Relaxed surfaces of PaSc3Os4 (P4/mmm)

Miller indices refer to the conventional cell with roughly a = 4.6 Å, c = 6.6 Å. A slab's termination, or an adsorbate's site, needn't be the most stable one. Unless it was free, the lattice is the bulk crystal's, which may come from another functional.

A (100) slab (12 Os, 3 Pa and 9 Sc atoms), relaxed in r2SCAN with the first 8 atoms held:
24
Lattice="4.6298 0 0 0 6.5219 0 0 0 27.0745" pbc="T T F"
Pa 0 0 12.38
Os 2.315 1.617 12.38
Sc 0 3.261 12.38
Os 2.315 4.905 12.38
Sc 2.315 0 14.695
Os 0 1.617 14.695
Sc 2.315 3.261 14.695
Os 0 4.905 14.695
Pa 0 0 7.601
Sc 0 3.261 7.841
Os 2.315 1.48 7.905
Os 2.315 5.042 7.905
Sc 2.315 0 10.093
Os 0 1.598 10.056
Sc 2.315 3.261 10.062
Os 0 4.924 10.056
Sc 0 3.261 16.946
Os 2.315 1.648 16.987
Os 2.315 4.874 16.987
Pa 0 0 17.067
Os 0 1.609 19.083
Os 0 4.913 19.083
Sc 2.315 3.261 19.264
Sc 2.315 0 19.45

A (112) slab (20 Os, 5 Pa and 15 Sc atoms), relaxed in r2SCAN:
40
Lattice="6.5475 0 0 0 9.2415 0 0 0 24.7605" pbc="T T F"
Pa 3.274 6.942 7.618
Sc 0 7.058 7.696
Sc 0 2.095 7.782
Sc 3.274 2.348 7.846
Os 1.695 4.78 7.931
Os 4.853 4.78 7.931
Os 1.828 9.096 7.921
Os 4.719 9.096 7.921
Pa 0 4.635 9.995
Os 1.635 2.278 10.078
Os 4.913 2.278 10.078
Sc 3.274 4.651 10.105
Os 1.646 6.923 10.085
Os 4.902 6.923 10.085
Sc 0 9.182 10.087
Sc 3.274 9.174 10.154
Os 1.613 4.594 12.342
Os 4.935 4.594 12.342
Sc 0 2.283 12.38
Pa 3.274 2.283 12.38
Sc 0 6.904 12.38
Sc 3.274 6.904 12.38
Os 1.613 9.214 12.419
Os 4.935 9.214 12.419
Sc 3.274 4.634 14.606
Os 1.635 2.288 14.683
Os 4.913 2.288 14.683
Sc 0 4.626 14.674
Os 1.646 6.885 14.676
Os 4.902 6.885 14.676
Sc 3.274 9.157 14.655
Pa 0 9.173 14.765
Os 1.828 4.712 16.84
Os 4.719 4.712 16.84
Os 1.695 9.027 16.829
Os 4.853 9.027 16.829
Sc 3.274 2.218 16.914
Sc 0 2.471 16.979
Sc 0 6.75 17.064
Pa 3.274 6.866 17.142

A (111) slab (32 Os, 8 Pa and 24 Sc atoms), relaxed in r2SCAN:
64
Lattice="6.5475 0 0 0 14.5949 0 0 0 27.2034" pbc="T T F"
Sc 0 2.371 7.974
Sc 3.274 2.723 7.957
Os 1.855 0.562 8.735
Os 4.693 0.562 8.735
Os 1.5 7.863 8.79
Os 5.048 7.863 8.79
Pa 0 5.863 8.97
Sc 3.274 5.898 9.131
Pa 3.274 12.963 9.051
Sc 0 13.183 9.139
Os 1.599 3.646 9.843
Os 4.949 3.646 9.843
Os 1.686 11.094 9.997
Os 4.862 11.094 9.997
Sc 3.274 8.765 10.643
Sc 0 1.379 10.8
Sc 0 8.723 10.758
Sc 3.274 1.373 10.851
Os 1.655 6.506 11.38
Os 4.892 6.506 11.38
Os 1.633 13.818 11.432
Os 4.914 13.818 11.432
Sc 0 4.373 12.076
Pa 3.274 4.366 12.073
Pa 0 11.659 12.098
Sc 3.274 11.688 12.144
Os 1.655 9.481 12.906
Os 4.892 9.481 12.906
Os 1.627 2.198 12.952
Os 4.921 2.198 12.952
Sc 0 7.281 13.561
Sc 3.274 7.283 13.56
Sc 0 14.564 13.643
Sc 3.274 14.565 13.643
Os 1.647 5.054 14.252
Os 4.901 5.054 14.252
Os 1.618 12.365 14.297
Os 4.929 12.365 14.297
Pa 0 2.886 15.131
Sc 3.274 2.878 15.127
Sc 0 10.158 15.059
Pa 3.274 10.188 15.105
Os 1.619 0.745 15.823
Os 4.929 0.745 15.823
Os 1.64 8.028 15.771
Os 4.907 8.028 15.771
Sc 0 5.878 16.352
Sc 3.274 5.873 16.403
Sc 3.274 13.123 16.445
Sc 0 13.081 16.56
Os 1.588 10.753 17.206
Os 4.96 10.753 17.206
Os 1.675 3.606 17.36
Os 4.873 3.606 17.36
Sc 0 1.353 18.072
Sc 3.274 8.663 18.065
Pa 3.274 1.389 18.233
Pa 0 8.883 18.152
Os 1.774 13.983 18.414
Os 4.773 13.983 18.414
Os 1.419 6.69 18.468
Os 5.129 6.69 18.468
Sc 0 4.529 19.247
Sc 3.274 4.881 19.229

A (113) slab (48 Os, 12 Pa and 36 Sc atoms), relaxed in r2SCAN:
96
Lattice="6.5475 0 0 0 23.579 0 0 0 26.3661" pbc="T T F"
Sc 0 1.992 7.898
Sc 3.274 2.137 7.953
Os 1.534 16.22 8.293
Os 5.014 16.22 8.293
Pa 0 18.318 8.467
Os 1.635 4.16 8.58
Os 4.913 4.16 8.58
Pa 3.274 6.375 8.628
Sc 3.274 18.282 8.56
Sc 0 6.463 8.757
Os 1.511 20.306 9.162
Os 5.036 20.306 9.162
Os 1.827 8.378 9.341
Os 4.721 8.378 9.341
Sc 3.274 22.569 9.477
Sc 0 10.593 9.564
Sc 3.274 10.82 9.63
Sc 0 22.647 9.588
Os 1.635 1.333 9.991
Os 4.912 1.333 9.991
Os 1.576 12.951 10.123
Os 4.971 12.951 10.123
Pa 3.274 15.284 10.11
Sc 0 15.412 10.337
Pa 0 3.703 10.64
Sc 3.274 3.693 10.686
Os 1.641 17.681 10.807
Os 4.907 17.681 10.807
Os 1.648 5.885 11.102
Os 4.899 5.885 11.102
Sc 3.274 19.907 11.286
Sc 0 19.909 11.362
Sc 0 8.082 11.511
Sc 3.274 8.05 11.573
Os 1.65 22.209 11.795
Os 4.897 22.209 11.795
Os 1.659 10.344 11.873
Os 4.888 10.344 11.873
Pa 0 12.651 12.207
Sc 3.274 12.658 12.245
Sc 0 0.885 12.297
Pa 3.274 0.877 12.262
Os 1.686 14.944 12.549
Os 4.861 14.944 12.549
Os 1.614 3.147 12.823
Os 4.933 3.147 12.823
Sc 0 17.178 12.988
Sc 3.274 17.17 12.964
Sc 0 5.443 13.403
Sc 3.274 5.435 13.378
Os 1.659 19.467 13.543
Os 4.888 19.467 13.543
Os 1.587 7.669 13.817
Os 4.96 7.669 13.817
Sc 0 9.955 14.121
Pa 0 21.736 14.104
Sc 3.274 21.728 14.069
Pa 3.274 9.962 14.159
Os 1.615 12.269 14.493
Os 4.933 12.269 14.493
Os 1.624 0.404 14.571
Os 4.924 0.404 14.571
Sc 0 14.563 14.793
Sc 3.274 14.531 14.855
Sc 3.274 2.704 15.004
Sc 0 2.706 15.08
Os 1.626 16.728 15.264
Os 4.922 16.728 15.264
Os 1.633 4.932 15.56
Os 4.914 4.932 15.56
Sc 0 18.92 15.68
Pa 3.274 18.91 15.726
Sc 3.274 7.201 16.029
Os 1.698 9.662 16.243
Os 4.85 9.662 16.243
Pa 0 7.329 16.257
Os 1.638 21.28 16.375
Os 4.909 21.28 16.375
Sc 0 11.793 16.736
Sc 3.274 12.021 16.802
Sc 3.274 23.545 16.778
Sc 0 0.044 16.889
Os 1.447 14.235 17.025
Os 5.101 14.235 17.025
Os 1.762 2.307 17.204
Os 4.785 2.307 17.204
Sc 3.274 16.15 17.609
Pa 0 16.238 17.739
Sc 0 4.331 17.806
Os 1.639 18.453 17.786
Os 4.909 18.453 17.786
Pa 3.274 4.295 17.899
Os 1.74 6.393 18.073
Os 4.808 6.393 18.073
Sc 0 20.476 18.413
Sc 3.274 20.621 18.468

A (101) slab (12 Os, 3 Pa and 9 Sc atoms), relaxed in r2SCAN with the first 8 atoms held:
24
Lattice="4.6298 0 0 0 7.9981 0 0 0 25.8898" pbc="T T F"
Sc 2.315 3.978 11.525
Sc 0 7.977 11.525
Os 2.315 1.32 12.477
Os 0 5.297 12.461
Pa 0 2.638 13.413
Sc 2.315 6.637 13.413
Os 2.315 3.957 14.349
Os 0 7.978 14.364
Sc 2.315 6.796 7.741
Sc 0 2.472 7.892
Os 2.315 4.052 8.806
Os 0 7.867 8.821
Pa 0 5.327 9.501
Sc 2.315 1.295 9.681
Os 0 2.679 10.592
Os 2.315 6.608 10.564
Sc 2.315 1.249 15.237
Sc 0 5.361 15.216
Os 0 2.596 16.236
Os 2.315 6.643 16.213
Sc 2.315 3.987 17.088
Pa 0 7.928 17.432
Os 2.315 1.163 17.721
Os 0 5.557 17.748

A (312) slab (32 Os, 8 Pa and 24 Sc atoms), relaxed in r2SCAN:
64
Lattice="9.2415 0 0 -0.0363 11.3258 0 0 0 24.8604" pbc="T T F"
Pa 6.891 3.564 7.664
Sc 2.157 9.426 7.746
Sc 7.051 9.619 7.847
Sc 2.349 3.771 7.906
Os 6.978 5.951 7.853
Os 6.843 1.169 8.012
Os 2.508 6.698 8.115
Os 2.423 0.86 8.182
Pa 4.65 7.541 8.883
Sc 0.012 1.812 9.026
Os 4.665 10.314 9.029
Os 0.009 4.62 9.12
Os 4.644 4.71 9.095
Sc -0.005 7.47 9.095
Os 9.2 10.302 9.128
Sc 4.629 1.919 9.246
Os 6.877 8.479 10.323
Sc 6.922 5.615 10.415
Os 2.285 8.483 10.417
Pa 2.281 11.285 10.438
Sc 6.948 0.005 10.483
Os 6.964 2.826 10.478
Os 2.291 2.881 10.46
Sc 2.35 5.684 10.509
Os 4.646 6.642 11.708
Sc 4.618 9.415 11.688
Sc 9.204 9.428 11.729
Os 0.012 0.995 11.751
Pa 0.013 3.784 11.757
Sc 4.62 3.798 11.783
Os 9.218 6.618 11.757
Os 4.639 0.961 11.872
Os 2.283 10.387 12.988
Sc 6.959 1.921 13.131
Os 6.945 4.73 13.103
Sc 2.302 7.55 13.078
Pa 6.909 7.564 13.103
Os 6.91 10.353 13.11
Sc 2.304 1.933 13.173
Os 2.276 4.706 13.152
Sc 0.01 0.017 14.378
Pa 4.641 0.063 14.422
Os 4.637 2.866 14.443
Sc 0 5.733 14.446
Sc 4.573 5.664 14.351
Os 4.631 8.467 14.401
Os 9.2 8.522 14.382
Os 0.045 2.869 14.538
Sc 2.293 9.429 15.615
Os 6.963 1.046 15.732
Os 6.913 6.728 15.741
Os 2.257 1.034 15.831
Sc 6.927 3.878 15.765
Os 2.278 6.638 15.765
Sc 6.91 9.537 15.834
Pa 2.272 3.807 15.977
Os 4.414 4.65 16.746
Os 4.499 10.488 16.678
Os 0.079 10.179 16.849
Sc 9.112 1.729 17.013
Os 9.185 5.397 17.008
Sc 4.573 7.577 16.955
Sc 4.765 1.923 17.114
Pa 0.031 7.784 17.196

A (103) slab (48 Os, 12 Pa and 36 Sc atoms), relaxed in r2SCAN:
96
Lattice="9.2596 0 0 0 15.3444 0 0 0 27.3069" pbc="T T F"
Pa 9.249 0.173 7.742
Sc 2.297 7.786 8
Os 4.624 0.144 8.343
Os 9.25 2.425 8.441
Os 2.319 10.576 8.544
Os 6.938 10.491 8.58
Sc 2.401 13.333 8.698
Sc 6.86 13.302 8.715
Sc 9.182 5.447 8.763
Sc 4.746 5.598 8.775
Os 2.333 0.62 9.175
Os 6.919 0.602 9.183
Os 0.069 8.12 9.393
Os 4.562 8.119 9.402
Pa 4.63 11.058 9.545
Pa 9.255 11.104 9.455
Sc 2.327 3.411 9.739
Sc 6.942 3.372 9.786
Os 9.254 13.967 10.027
Os 6.965 6.135 10.224
Os 2.318 6.208 10.163
Os 4.638 13.947 10.188
Sc 4.626 1.393 10.672
Sc 0.005 1.305 10.797
Sc 6.957 9.039 10.76
Sc 2.304 9.087 10.823
Os 4.636 4.181 11.14
Os 2.332 11.854 11.139
Os 6.929 11.852 11.132
Os 0.005 4.123 11.197
Pa 4.641 6.982 11.734
Pa 9.253 6.971 11.707
Sc 2.311 14.594 11.672
Sc 6.953 14.594 11.682
Os 2.314 2.086 12.175
Os 6.955 2.069 12.212
Os 4.642 9.751 12.202
Os 9.25 9.785 12.159
Sc 2.313 4.873 12.647
Sc 9.257 12.512 12.569
Sc 6.956 4.868 12.67
Sc 4.635 12.473 12.662
Os 2.317 7.654 13.206
Os 6.945 7.66 13.227
Os 0.003 15.307 13.215
Os 4.633 15.298 13.171
Pa 4.634 2.765 13.617
Sc 6.947 10.441 13.632
Pa 0.004 2.779 13.69
Sc 2.317 10.448 13.675
Os 0.004 5.591 14.136
Os 4.633 5.582 14.092
Os 2.315 13.228 14.08
Os 6.946 13.234 14.101
Sc 2.326 0.676 14.637
Sc 0.006 8.415 14.645
Sc 6.942 0.671 14.66
Sc 4.627 8.376 14.738
Os 2.325 3.475 15.095
Os 6.943 3.459 15.132
Os 0.013 11.138 15.105
Os 4.62 11.104 15.148
Sc 2.323 6.295 15.625
Sc 6.941 6.294 15.635
Pa 0.012 13.907 15.573
Pa 4.623 13.917 15.6
Os 4.635 1.421 16.11
Os 0.006 1.363 16.167
Os 2.299 9.036 16.175
Os 6.961 9.035 16.168
Sc 4.635 4.239 16.51
Sc 2.328 11.849 16.547
Sc 6.934 11.801 16.484
Sc 9.256 4.151 16.635
Os 0.008 6.941 17.119
Os 6.947 14.681 17.143
Os 2.335 14.753 17.083
Os 4.625 6.921 17.28
Sc 2.313 2.172 17.521
Sc 6.957 2.133 17.568
Pa 0 9.83 17.762
Pa 4.625 9.784 17.851
Os 4.699 12.768 17.914
Os 9.192 12.769 17.905
Os 2.289 4.942 18.124
Os 6.963 4.924 18.132
Sc 4.552 0.097 18.544
Sc 0.117 15.29 18.532
Sc 2.231 7.586 18.592
Sc 7.031 7.556 18.609
Os 2.308 10.397 18.727
Os 6.948 10.313 18.763
Os 4.62 3.119 18.866
Os 9.254 5.4 18.964
Sc 6.927 13.102 19.307
Pa 4.619 5.371 19.565

A (102) slab (16 Os, 4 Pa and 12 Sc atoms), relaxed in r2SCAN with the first 16 atoms held:
32
Lattice="4.6298 0 0 0 11.3259 0 0 0 24.8531" pbc="T T F"
Os 2.315 2.824 10.438
Sc 2.315 5.648 10.427
Os 2.315 8.472 10.416
Sc 2.315 11.311 10.427
Os 0 6.579 11.749
Os 0 0.932 11.771
Pa 0 3.756 11.76
Sc 0 9.418 11.76
Sc 2.315 1.863 13.093
Os 2.315 4.687 13.082
Sc 2.315 7.526 13.093
Os 2.315 10.365 13.104
Os 0 2.794 14.415
Sc 0 5.633 14.426
Os 0 8.473 14.437
Pa 0 11.296 14.426
Sc 2.315 9.587 7.79
Sc 2.315 3.71 7.873
Os 2.315 0.978 8.053
Os 2.315 6.756 8.065
Pa 0 7.538 8.911
Sc 0 1.751 9.069
Os 0 10.291 9.112
Os 0 4.627 9.163
Os 2.315 1.006 15.725
Sc 2.315 3.831 15.723
Os 2.315 6.62 15.767
Sc 2.315 9.382 15.779
Os 0 5.138 16.945
Os 0 10.081 16.86
Sc 0 1.937 16.991
Pa 0 7.548 17.14

A (201) slab (20 Os, 5 Pa and 15 Sc atoms), relaxed in r2SCAN with the first 14 atoms held:
40
Lattice="4.6298 0 0 0 13.8411 0 0 0 26.4078" pbc="T T F"
Sc 0 1.524 11.563
Sc 2.315 8.445 11.563
Os 2.315 3.074 12.113
Os 0 9.994 12.113
Pa 0 4.598 12.654
Sc 2.315 11.518 12.654
Os 2.315 6.121 13.195
Os 0 13.042 13.195
Sc 2.315 0.75 13.745
Sc 0 7.671 13.745
Os 0 2.299 14.295
Os 2.315 9.22 14.295
Sc 2.315 3.823 14.836
Pa 0 10.744 14.836
Os 2.315 4.934 8.071
Pa 0 6.164 8.217
Sc 2.315 12.997 8.295
Os 2.315 7.611 8.98
Os 0 0.52 9.08
Sc 2.315 2.301 9.388
Sc 0 9.23 9.356
Os 0 3.866 9.938
Os 2.315 10.796 9.948
Pa 0 12.24 10.392
Sc 2.315 5.398 10.55
Os 0 6.917 11.001
Os 2.315 13.788 11.016
Os 2.315 12.276 15.349
Os 0 5.342 15.358
Sc 0 0.031 15.78
Sc 2.315 6.905 15.861
Os 2.315 1.558 16.439
Os 0 8.444 16.35
Sc 2.315 9.819 17.158
Pa 0 3.09 17.269
Os 2.315 4.663 17.337
Os 0 11.511 17.261
Sc 0 6.376 17.908
Sc 2.315 13.072 17.918
Os 0 0.869 18.162

A (211) slab (24 Os, 6 Pa and 18 Sc atoms), relaxed in r2SCAN with the first 18 atoms held:
48
Lattice="7.9981 0 0 -2.6381 8.8569 0 0 0 27.3488" pbc="T T F"
Os 7.977 0.013 11.697
Os -1.319 4.428 11.705
Sc 3.999 3.63 12.194
Pa 2.68 8.059 12.194
Os 1.319 2.832 12.684
Os 0.021 7.247 12.692
Sc 6.658 2.021 13.181
Sc 5.339 6.449 13.181
Os 4 1.21 13.678
Os 2.659 5.652 13.67
Sc 1.319 0.412 14.168
Pa 0 4.84 14.168
Os 5.34 4.029 14.665
Os 3.999 8.471 14.657
Sc 2.659 3.231 15.154
Sc 1.34 7.66 15.154
Os -0.021 2.433 15.644
Os -1.319 6.848 15.652
Os 5.001 6.341 8.027
Pa 2.67 5.656 8.124
Sc 3.871 1.213 8.453
Os 0.406 5.027 8.815
Os 1.271 0.607 9.09
Sc 4.027 8.456 9.186
Sc 5.277 4.094 9.323
Os 2.678 3.266 9.74
Os 1.433 7.714 9.781
Pa 0 2.462 10.062
Sc -1.284 6.892 10.197
Os 5.325 1.622 10.679
Os 4 6.074 10.74
Sc 1.373 5.249 11.224
Sc 2.633 0.849 11.318
Sc 3.999 6.038 16.098
Pa 5.283 1.593 16.173
Os 2.653 0.799 16.619
Os 1.294 5.272 16.739
Sc 7.99 0 16.939
Sc 6.554 4.428 17.265
Os 3.924 3.572 17.589
Os 2.579 7.961 17.716
Sc 1.289 2.783 18.058
Os 6.575 1.828 18.293
Pa -0.006 7.2 18.274
Os 5.375 6.674 18.35
Sc 2.979 5.558 18.965
Sc 3.91 1.264 19.113
Os 1.362 0.243 19.153
